Relaxed structures from a DFT study of CO adsorbed on bare TiN(100)

They can include metastable forms and reference structures, such as a clean host or a free molecule. Learned potentials proposed many of the starting structures, and made any amorphous part.

A slab (CN52OTi52), relaxed in r2SCAN+rVV10 with the first 52 atoms held:
106
Lattice="10.77 0 0 0 10.77 0 0 0 23" pbc="T T F"
N 0 0 5
Ti 2.071 0.414 5
N 4.142 0.828 5
Ti 6.213 1.243 5
N 8.285 1.657 5
Ti 10.356 2.071 5
N 1.657 2.485 5
Ti 3.728 2.9 5
N 5.799 3.314 5
Ti 7.87 3.728 5
N 9.941 4.142 5
Ti 1.243 4.557 5
N 3.314 4.971 5
Ti 5.385 5.385 5
N 7.456 5.799 5
Ti 9.527 6.213 5
N 0.828 6.628 5
Ti 2.9 7.042 5
N 4.971 7.456 5
Ti 7.042 7.87 5
N 9.113 8.285 5
Ti 0.414 8.699 5
N 2.485 9.113 5
Ti 4.557 9.527 5
N 6.628 9.941 5
Ti 8.699 10.356 5
Ti 0 0 7.112
N 2.071 0.414 7.112
Ti 4.142 0.828 7.112
N 6.213 1.243 7.112
Ti 8.285 1.657 7.112
N 10.356 2.071 7.112
Ti 1.657 2.485 7.112
N 3.728 2.9 7.112
Ti 5.799 3.314 7.112
N 7.87 3.728 7.112
Ti 9.941 4.142 7.112
N 1.243 4.557 7.112
Ti 3.314 4.971 7.112
N 5.385 5.385 7.112
Ti 7.456 5.799 7.112
N 9.527 6.213 7.112
Ti 0.828 6.628 7.112
N 2.9 7.042 7.112
Ti 4.971 7.456 7.112
N 7.042 7.87 7.112
Ti 9.113 8.285 7.112
N 0.414 8.699 7.112
Ti 2.485 9.113 7.112
N 4.557 9.527 7.112
Ti 6.628 9.941 7.112
N 8.699 10.356 7.112
N 0 0 9.217
Ti 2.043 0.409 9.245
N 4.138 0.827 9.239
Ti 6.219 1.243 9.216
N 8.288 1.656 9.245
Ti 10.361 2.043 9.245
N 1.656 2.482 9.245
Ti 3.728 2.898 9.219
N 5.8 3.312 9.238
Ti 7.872 3.728 9.219
N 9.943 4.138 9.239
Ti 1.243 4.551 9.216
N 3.312 4.97 9.238
Ti 5.385 5.385 9.219
N 7.457 5.8 9.238
Ti 9.527 6.219 9.216
N 0.827 6.632 9.239
Ti 2.898 7.042 9.219
N 4.97 7.457 9.238
Ti 7.042 7.872 9.219
N 9.114 8.288 9.245
Ti 0.409 8.727 9.245
N 2.482 9.114 9.245
Ti 4.551 9.527 9.216
N 6.632 9.943 9.239
Ti 8.727 10.361 9.245
Ti 4.142 0.826 11.227
Ti 8.276 1.664 11.236
Ti 1.664 2.494 11.236
Ti 5.796 3.313 11.228
Ti 9.944 4.142 11.227
Ti 3.313 4.974 11.228
Ti 7.457 5.796 11.228
Ti 0.826 6.628 11.227
Ti 4.974 7.457 11.228
Ti 9.106 8.276 11.236
Ti 2.494 9.106 11.236
Ti 6.628 9.944 11.227
Ti 0 0 11.354
N 2.103 0.421 11.369
N 6.213 1.244 11.38
N 10.349 2.103 11.369
N 3.731 2.902 11.38
N 7.868 3.731 11.38
N 1.244 4.557 11.38
N 5.385 5.385 11.38
N 9.525 6.213 11.38
N 2.902 7.039 11.38
N 7.039 7.868 11.38
N 0.421 8.667 11.369
N 4.557 9.525 11.38
N 8.667 10.349 11.369
C 10.766 10.765 13.49
O 10.76 10.759 14.634

A slab (CN52OTi52), relaxed in rev-vdW-DF2 with the first 52 atoms held:
106
Lattice="10.7851 0 0 0 10.7851 0 0 0 23.0322" pbc="T T F"
N 0 0 5.007
Ti 2.074 0.415 5.007
N 4.148 0.829 5.007
Ti 6.222 1.245 5.007
N 8.297 1.659 5.007
Ti 10.37 2.074 5.007
N 1.659 2.489 5.007
Ti 3.733 2.904 5.007
N 5.807 3.319 5.007
Ti 7.881 3.733 5.007
N 9.955 4.148 5.007
Ti 1.245 4.563 5.007
N 3.319 4.978 5.007
Ti 5.393 5.393 5.007
N 7.466 5.807 5.007
Ti 9.54 6.222 5.007
N 0.829 6.637 5.007
Ti 2.904 7.052 5.007
N 4.978 7.466 5.007
Ti 7.052 7.881 5.007
N 9.126 8.297 5.007
Ti 0.415 8.711 5.007
N 2.489 9.126 5.007
Ti 4.563 9.54 5.007
N 6.637 9.955 5.007
Ti 8.711 10.37 5.007
Ti 0 0 7.122
N 2.074 0.415 7.122
Ti 4.148 0.829 7.122
N 6.222 1.245 7.122
Ti 8.297 1.659 7.122
N 10.37 2.074 7.122
Ti 1.659 2.489 7.122
N 3.733 2.904 7.122
Ti 5.807 3.319 7.122
N 7.881 3.733 7.122
Ti 9.955 4.148 7.122
N 1.245 4.563 7.122
Ti 3.319 4.978 7.122
N 5.393 5.393 7.122
Ti 7.466 5.807 7.122
N 9.54 6.222 7.122
Ti 0.829 6.637 7.122
N 2.904 7.052 7.122
Ti 4.978 7.466 7.122
N 7.052 7.881 7.122
Ti 9.126 8.297 7.122
N 0.415 8.711 7.122
Ti 2.489 9.126 7.122
N 4.563 9.54 7.122
Ti 6.637 9.955 7.122
N 8.711 10.37 7.122
Ti 2.074 0.42 9.226
Ti 6.221 1.245 9.228
Ti 10.37 2.075 9.228
Ti 7.876 3.733 9.226
N 3.318 4.978 9.228
Ti 9.546 6.222 9.225
Ti 7.052 7.88 9.228
Ti 0.416 8.711 9.228
Ti 4.563 9.536 9.225
Ti 8.711 10.37 9.228
N 0.001 0.001 9.251
N 4.146 0.834 9.252
N 8.296 1.661 9.251
N 1.66 2.492 9.258
Ti 3.728 2.931 9.253
N 5.804 3.319 9.258
N 9.96 4.15 9.252
Ti 1.271 4.568 9.253
Ti 5.365 5.387 9.253
N 7.462 5.806 9.252
N 0.833 6.637 9.258
Ti 2.909 7.025 9.253
N 4.977 7.464 9.258
N 9.126 8.295 9.251
N 2.49 9.122 9.252
N 6.636 9.955 9.251
Ti 4.146 0.83 11.242
Ti 8.299 1.66 11.242
Ti 9.955 4.15 11.242
Ti 7.467 5.805 11.242
Ti 9.123 8.296 11.242
Ti 2.491 9.126 11.242
Ti 6.636 9.959 11.242
Ti 0.001 10.782 11.242
Ti 1.653 2.481 11.25
Ti 5.816 3.312 11.25
Ti 0.821 6.644 11.25
Ti 4.984 7.475 11.25
N 2.072 0.414 11.394
N 6.224 1.242 11.394
N 10.367 2.072 11.395
N 3.739 2.875 11.386
N 7.882 3.732 11.394
N 1.215 4.557 11.385
Ti 3.318 4.979 11.361
N 5.422 5.399 11.385
N 9.54 6.224 11.394
N 2.897 7.082 11.384
N 7.054 7.884 11.394
N 0.412 8.714 11.394
N 4.565 9.542 11.394
N 8.711 10.37 11.394
C 3.316 5.009 13.503
O 3.313 5.046 14.653

A slab (CN52OTi52), relaxed in vdW-DF2 with the first 52 atoms held:
106
Lattice="11.0371 0 0 0 11.0371 0 0 0 23.5704" pbc="T T F"
N 0 0 5.124
Ti 2.122 0.424 5.124
N 4.245 0.849 5.124
Ti 6.367 1.274 5.124
N 8.491 1.698 5.124
Ti 10.613 2.122 5.124
N 1.698 2.547 5.124
Ti 3.821 2.972 5.124
N 5.943 3.396 5.124
Ti 8.065 3.821 5.124
N 10.188 4.245 5.124
Ti 1.274 4.67 5.124
N 3.396 5.094 5.124
Ti 5.519 5.519 5.124
N 7.641 5.943 5.124
Ti 9.763 6.367 5.124
N 0.849 6.792 5.124
Ti 2.972 7.217 5.124
N 5.094 7.641 5.124
Ti 7.217 8.065 5.124
N 9.339 8.491 5.124
Ti 0.424 8.915 5.124
N 2.547 9.339 5.124
Ti 4.67 9.763 5.124
N 6.792 10.188 5.124
Ti 8.915 10.613 5.124
Ti 0 0 7.288
N 2.122 0.424 7.288
Ti 4.245 0.849 7.288
N 6.367 1.274 7.288
Ti 8.491 1.698 7.288
N 10.613 2.122 7.288
Ti 1.698 2.547 7.288
N 3.821 2.972 7.288
Ti 5.943 3.396 7.288
N 8.065 3.821 7.288
Ti 10.188 4.245 7.288
N 1.274 4.67 7.288
Ti 3.396 5.094 7.288
N 5.519 5.519 7.288
Ti 7.641 5.943 7.288
N 9.763 6.367 7.288
Ti 0.849 6.792 7.288
N 2.972 7.217 7.288
Ti 5.094 7.641 7.288
N 7.217 8.065 7.288
Ti 9.339 8.491 7.288
N 0.424 8.915 7.288
Ti 2.547 9.339 7.288
N 4.67 9.763 7.288
Ti 6.792 10.188 7.288
N 8.915 10.613 7.288
Ti 2.123 0.432 9.442
Ti 6.366 1.273 9.445
Ti 10.612 2.124 9.446
Ti 8.058 3.821 9.442
Ti 9.771 6.368 9.442
Ti 7.217 8.064 9.446
Ti 0.426 8.915 9.446
Ti 4.67 9.756 9.442
Ti 8.915 10.613 9.445
N 0.002 0 9.478
N 4.243 0.853 9.48
N 8.49 1.7 9.478
N 1.698 2.55 9.486
Ti 3.814 3.008 9.479
N 5.94 3.397 9.486
N 10.192 4.247 9.48
Ti 1.31 4.676 9.479
N 3.396 5.094 9.456
Ti 5.482 5.512 9.479
N 7.637 5.941 9.48
N 0.852 6.792 9.486
Ti 2.978 7.18 9.479
N 5.094 7.638 9.486
N 9.339 8.488 9.478
N 2.549 9.335 9.48
N 6.79 10.188 9.478
Ti 4.241 0.85 11.511
Ti 8.497 1.699 11.512
Ti 1.687 2.534 11.521
Ti 5.957 3.385 11.521
Ti 10.189 4.249 11.511
Ti 7.64 5.939 11.512
Ti 0.835 6.803 11.52
Ti 5.105 7.655 11.521
Ti 9.332 8.489 11.512
Ti 2.551 9.338 11.511
Ti 6.791 10.195 11.512
Ti 0.001 11.031 11.512
N 2.12 0.423 11.65
N 6.371 1.271 11.65
N 10.61 2.119 11.65
N 3.828 2.937 11.642
N 8.067 3.818 11.65
N 1.239 4.663 11.641
N 5.553 5.526 11.641
N 9.762 6.37 11.649
N 2.964 7.252 11.641
N 7.22 8.069 11.65
N 0.421 8.918 11.65
N 4.672 9.765 11.649
N 8.915 10.613 11.649
Ti 3.396 5.095 11.665
C 3.394 5.108 13.852
O 3.392 5.122 15.004

A slab (CN52OTi52), relaxed in RPBE with the first 52 atoms held:
106
Lattice="10.896 0 0 0 10.896 0 0 0 23.2691" pbc="T T F"
N 0 0 5.058
Ti 2.095 0.419 5.058
N 4.191 0.838 5.058
Ti 6.286 1.258 5.058
N 8.382 1.676 5.058
Ti 10.477 2.095 5.058
N 1.676 2.514 5.058
Ti 3.772 2.934 5.058
N 5.867 3.353 5.058
Ti 7.962 3.772 5.058
N 10.057 4.191 5.058
Ti 1.258 4.61 5.058
N 3.353 5.029 5.058
Ti 5.448 5.448 5.058
N 7.543 5.867 5.058
Ti 9.639 6.286 5.058
N 0.838 6.706 5.058
Ti 2.934 7.124 5.058
N 5.029 7.543 5.058
Ti 7.124 7.962 5.058
N 9.22 8.382 5.058
Ti 0.419 8.801 5.058
N 2.514 9.22 5.058
Ti 4.61 9.639 5.058
N 6.706 10.057 5.058
Ti 8.801 10.477 5.058
Ti 0 0 7.195
N 2.095 0.419 7.195
Ti 4.191 0.838 7.195
N 6.286 1.258 7.195
Ti 8.382 1.676 7.195
N 10.477 2.095 7.195
Ti 1.676 2.514 7.195
N 3.772 2.934 7.195
Ti 5.867 3.353 7.195
N 7.962 3.772 7.195
Ti 10.057 4.191 7.195
N 1.258 4.61 7.195
Ti 3.353 5.029 7.195
N 5.448 5.448 7.195
Ti 7.543 5.867 7.195
N 9.639 6.286 7.195
Ti 0.838 6.706 7.195
N 2.934 7.124 7.195
Ti 5.029 7.543 7.195
N 7.124 7.962 7.195
Ti 9.22 8.382 7.195
N 0.419 8.801 7.195
Ti 2.514 9.22 7.195
N 4.61 9.639 7.195
Ti 6.706 10.057 7.195
N 8.801 10.477 7.195
N 0.002 0 9.343
Ti 2.095 0.425 9.324
N 4.189 0.843 9.345
Ti 6.285 1.257 9.326
N 8.381 1.678 9.343
Ti 10.477 2.097 9.326
Ti 7.956 3.772 9.324
N 10.062 4.193 9.345
N 3.353 5.029 9.328
N 7.539 5.865 9.345
Ti 9.645 6.286 9.324
Ti 7.124 7.961 9.327
N 9.22 8.38 9.343
Ti 0.42 8.801 9.326
N 2.516 9.215 9.345
Ti 4.61 9.633 9.324
N 6.704 10.058 9.343
Ti 8.8 10.477 9.326
N 1.677 2.518 9.352
Ti 3.766 2.965 9.355
N 5.863 3.353 9.352
Ti 1.288 4.616 9.355
Ti 5.417 5.442 9.355
N 0.842 6.705 9.352
Ti 2.939 7.093 9.355
N 5.028 7.54 9.352
Ti 4.188 0.839 11.348
Ti 8.386 1.677 11.348
Ti 10.058 4.194 11.348
Ti 7.543 5.864 11.348
Ti 9.215 8.381 11.348
Ti 2.518 9.219 11.348
Ti 6.704 10.063 11.348
Ti 0.001 10.891 11.349
Ti 1.667 2.502 11.358
Ti 5.879 3.343 11.358
Ti 0.826 6.715 11.358
Ti 5.038 7.555 11.358
N 2.093 0.418 11.518
N 6.289 1.254 11.519
N 10.474 2.092 11.519
N 3.779 2.899 11.508
N 7.963 3.769 11.518
N 1.223 4.602 11.508
Ti 3.353 5.029 11.491
N 5.483 5.455 11.508
N 9.638 6.289 11.518
N 2.926 7.16 11.507
N 7.127 7.966 11.519
N 0.416 8.804 11.519
N 4.612 9.64 11.518
N 8.801 10.477 11.519
C 3.351 5.04 13.655
O 3.351 5.051 14.813
